Relaxed point defects in BaSr2O3 (P-3m1)

Each is one defect in a periodic cell, named by the atoms that it adds and removes. Nearby atoms may have rearranged, and its site needn't be the most stable one. Unless it was free, the lattice is the bulk crystal's, which may come from another functional.

Ag in place of one Sr atom (AgBa9O27Sr17, charge -1), loosely relaxed in r2SCAN:
54
Lattice="-11.1942 0 0 -5.5971 -9.6944 0 -5.5971 3.2315 9.1945" pbc="T T T"
Ba -14.913 -6.469 0.007
Ba -7.458 -6.463 0.005
Ba -11.196 -6.429 0.02
Ba -13.057 -3.23 0.009
Ba -9.359 -3.248 0.022
Ba -11.179 -0.003 0.007
O -13.058 -7.56 1.672
O -9.322 -7.55 1.657
O -16.782 -7.544 1.683
O -14.933 -4.313 1.668
O -11.24 -4.289 1.735
O -7.449 -4.308 1.658
O -13.059 -1.064 1.666
O -9.31 -1.069 1.67
O -5.579 -1.085 1.678
Sr -13.061 -5.383 3.145
Sr -9.34 -5.379 3.139
Sr -14.918 -2.157 3.13
Sr -11.199 -2.155 3.144
Sr -7.449 -2.163 3.119
Sr -9.32 1.071 3.144
Sr -5.581 1.071 3.117
Sr -16.797 -5.43 3.188
Sr -13.017 1.108 3.193
O -7.579 -6.394 4.505
O -11.177 -0.079 4.549
O -11.195 -6.471 4.6
O -14.858 -6.436 4.552
O -16.782 -3.241 4.595
O -13.058 -3.232 4.609
O -9.321 -3.225 4.599
O -14.91 0.001 4.595
O -7.448 -0.005 4.586
Sr -9.316 -1.076 6.048
Ag -10.783 1.975 5.957
Sr -20.453 -7.546 6.053
Sr -13.04 -7.548 6.051
Sr -18.615 -4.363 6.05
Sr -14.945 -4.336 6.069
Sr -11.185 -4.308 6.056
Sr -5.587 -1.082 6.053
Sr -13.039 -1.036 6.068
O -13.044 -5.393 7.514
O -9.313 -5.391 7.517
O -14.909 -2.161 7.503
O -11.177 -2.158 7.516
O -7.464 -2.146 7.504
O -5.603 1.08 7.503
O -16.778 -5.213 7.619
O -13.211 0.979 7.626
O -9.243 1.029 7.553
Ba -18.596 -6.497 9.093
Ba -14.943 -6.464 9.133
Ba -11.201 0.025 9.129

Ag in place of one Sr atom (AgBa9O27Sr17, charge +1), loosely relaxed in r2SCAN:
54
Lattice="-11.1942 0 0 -5.5971 -9.6944 0 -5.5971 3.2315 9.1945" pbc="T T T"
Ba -16.787 -9.688 0.015
Ba -14.923 -6.508 0.009
Ba -7.46 -6.507 0.012
Ba -11.192 -6.399 0.029
Ba -5.584 -3.253 0.009
Ba -1.886 -3.214 0.011
O -11.193 -4.262 1.642
O -13.094 -1.108 1.638
O -9.297 -1.113 1.642
O -16.79 -7.541 1.72
O -13.079 -7.527 1.737
O -9.313 -7.526 1.732
O -14.901 -4.348 1.693
O -7.489 -4.343 1.686
O -5.605 -1.117 1.67
Sr -13.018 -5.369 3.115
Sr -9.38 -5.359 3.096
Sr -11.192 -2.197 3.096
Sr -5.597 1.068 3.144
Sr -16.796 -5.439 3.185
Sr -14.941 -2.168 3.15
Sr -7.448 -2.173 3.159
Sr -13.005 1.004 3.176
Sr -9.385 1.003 3.178
O -11.196 -0.235 4.458
O -11.192 -6.463 4.586
O -16.786 -3.269 4.613
O -13.085 -3.308 4.589
O -9.311 -3.318 4.586
O -14.916 -0.001 4.62
O -7.473 0.002 4.622
O -15.239 -6.649 4.845
O -18.331 -6.657 4.862
Sr -13.107 -7.551 6.05
Sr -9.282 -7.556 6.049
Sr -13.007 -1.101 6.01
Sr -9.378 -1.105 6.009
Ag -16.791 -7.56 6.068
Sr -18.611 -4.309 6.119
Sr -14.97 -4.322 6.122
Sr -11.198 -4.33 6.062
Sr -5.599 -1.077 6.06
O -12.749 1.219 7.283
O -9.659 1.229 7.263
O -13.07 -5.444 7.505
O -9.32 -5.443 7.499
O -11.195 -2.153 7.536
O -14.889 -2.106 7.536
O -7.505 -2.096 7.537
O -5.601 1.061 7.544
O -16.792 -5.142 7.686
Ba -18.611 -6.433 9.172
Ba -14.968 -6.441 9.175
Ba -14.879 0.027 9.173

Ag in place of one Sr atom (AgBa9O27Sr17, charge +3), relaxed in r2SCAN:
54
Lattice="-11.1942 0 0 -5.5971 -9.6944 0 -5.5971 3.2315 9.1945" pbc="T T T"
Ba -5.597 -9.682 0.004
Ba -7.439 -6.489 0.006
Ba -3.757 -6.49 0.006
Ba -5.592 -3.254 0.046
Ba -7.468 -0.006 0.043
Ba -3.724 -0.009 0.045
O -11.196 -4.328 1.577
O -16.792 -7.557 1.736
O -13.052 -7.523 1.697
O -9.335 -7.526 1.697
O -14.897 -4.333 1.703
O -7.488 -4.333 1.7
O -13.039 -1.111 1.696
O -9.351 -1.111 1.695
O -5.597 -1.091 1.657
Sr -13.007 -5.371 3.08
Sr -9.386 -5.365 3.07
Sr -11.193 -2.238 3.069
Sr -16.792 -5.413 3.163
Sr -14.933 -2.162 3.165
Sr -7.457 -2.163 3.162
Sr -13.047 1.071 3.162
Sr -9.341 1.07 3.162
Sr -5.599 1.053 3.163
O -11.191 -6.448 4.572
O -16.794 -3.276 4.634
O -13.035 -3.253 4.573
O -9.353 -3.256 4.575
O -14.897 0.006 4.633
O -7.491 0.003 4.634
O -18.336 -6.662 4.851
O -15.243 -6.661 4.851
O -11.194 0.367 4.859
Ag -16.793 -7.553 6.067
Sr -13.061 -7.543 6.065
Sr -9.325 -7.54 6.063
Sr -14.918 -4.331 6.062
Sr -11.196 -4.322 6.071
Sr -7.471 -4.332 6.061
Sr -13.047 -1.093 6.061
Sr -9.34 -1.091 6.064
Sr -5.597 -1.09 6.057
O -16.79 -5.787 7.266
O -12.732 1.252 7.278
O -9.662 1.257 7.273
O -13.1 -5.422 7.507
O -9.29 -5.42 7.507
O -11.194 -2.119 7.508
O -14.929 -2.167 7.553
O -7.461 -2.167 7.553
O -5.596 1.057 7.557
Ba -16.788 -3.275 9.172
Ba -14.902 -0.001 9.175
Ba -7.482 0 9.178

Ag in place of one Sr atom (AgBa9O27Sr17, atomic moments summing to 0.9 μB), loosely relaxed in r2SCAN:
54
Lattice="-11.1942 0 0 -5.5971 -9.6944 0 -5.5971 3.2315 9.1945" pbc="T T T"
Ba -14.917 -6.484 0.022
Ba -7.464 -6.465 0.022
Ba -11.197 -6.434 0.019
Ba -9.34 -3.235 0.017
Ba -1.896 -3.21 0.012
Ba -11.178 0.001 0.021
O -16.797 -7.537 1.71
O -13.053 -7.549 1.692
O -9.311 -7.517 1.72
O -14.918 -4.303 1.668
O -11.221 -4.284 1.687
O -7.477 -4.338 1.721
O -13.068 -1.086 1.667
O -9.313 -1.078 1.682
O -5.583 -1.084 1.69
Sr -13.055 -5.376 3.141
Sr -9.365 -5.369 3.135
Sr -11.197 -2.164 3.142
Sr -7.459 -2.158 3.146
Sr -5.589 1.08 3.147
Sr -16.75 -5.425 3.197
Sr -14.93 -2.154 3.151
Sr -13.007 1.058 3.195
Sr -9.351 1.08 3.183
O -14.829 -6.411 4.542
O -11.194 -0.121 4.532
O -11.158 -6.457 4.606
O -9.311 -3.274 4.602
O -16.794 -3.242 4.613
O -13.059 -3.237 4.606
O -14.917 0.005 4.614
O -7.469 0.005 4.618
O -18.454 -6.58 4.788
Sr -13.094 -7.518 6.047
Sr -9.369 -1.063 6.037
Ag -16.802 -7.545 6.086
Sr -18.613 -4.321 6.105
Sr -14.935 -4.321 6.081
Sr -11.191 -4.306 6.067
Sr -13.044 -1.07 6.07
Sr -5.604 -1.071 6.072
Sr -14.896 2.129 6.095
O -9.544 1.192 7.359
O -13.056 -5.401 7.535
O -9.319 -5.394 7.513
O -14.913 -2.15 7.526
O -11.177 -2.146 7.54
O -7.487 -2.108 7.542
O -5.64 1.075 7.541
O -16.782 -5.247 7.614
O -13.147 1.019 7.59
Ba -18.635 -6.466 9.175
Ba -14.945 -6.445 9.175
Ba -11.22 0.007 9.189

Ag in place of one Sr atom (AgBa9O27Sr17, charge +2, atomic moments summing to 0.9 μB), loosely relaxed in r2SCAN:
54
Lattice="-11.1942 0 0 -5.5971 -9.6944 0 -5.5971 3.2315 9.1945" pbc="T T T"
Ba -16.776 -9.688 0.014
Ba -14.941 -6.49 0.007
Ba -7.443 -6.476 0.009
Ba -9.385 -3.28 0.025
Ba -5.63 -3.239 0.022
Ba -7.469 -0.04 0.019
Ba -3.722 -0.007 0.018
O -14.91 -4.297 1.648
O -11.236 -4.346 1.623
O -16.799 -7.556 1.73
O -13.029 -7.558 1.651
O -9.332 -7.517 1.687
O -7.474 -4.348 1.725
O -13.026 -1.111 1.687
O -9.351 -1.088 1.722
O -5.58 -1.084 1.664
Sr -13.041 -5.387 3.095
Sr -9.375 -5.381 3.094
Sr -14.926 -2.155 3.149
Sr -11.2 -2.231 3.086
Sr -14.908 -8.579 3.162
Sr -16.737 -5.409 3.167
Sr -7.465 -2.168 3.152
Sr -13.029 1.08 3.181
Sr -5.587 1.053 3.152
O -14.748 -6.375 4.467
O -11.134 -6.458 4.583
O -16.793 -3.267 4.626
O -9.349 -3.254 4.574
O -13.014 -3.201 4.583
O -14.902 -0.001 4.618
O -7.486 -0.005 4.626
O -18.325 -6.674 4.869
O -11.203 0.383 4.88
Sr -13.053 -7.51 6.028
Sr -14.886 -4.338 6.032
Ag -16.79 -7.551 6.074
Sr -7.45 -4.356 6.056
Sr -11.185 -4.314 6.069
Sr -13.081 -1.086 6.103
Sr -9.355 -1.062 6.06
Sr -5.609 -1.096 6.064
Sr -3.739 2.116 6.103
O -16.774 -5.789 7.254
O -9.66 1.272 7.262
O -13.079 -5.411 7.528
O -9.283 -5.399 7.502
O -14.951 -2.218 7.536
O -7.456 -2.166 7.549
O -11.171 -2.128 7.507
O -5.656 1.069 7.539
O -13.265 0.947 7.668
Ba -16.801 -3.286 9.172
Ba -7.509 0.001 9.164
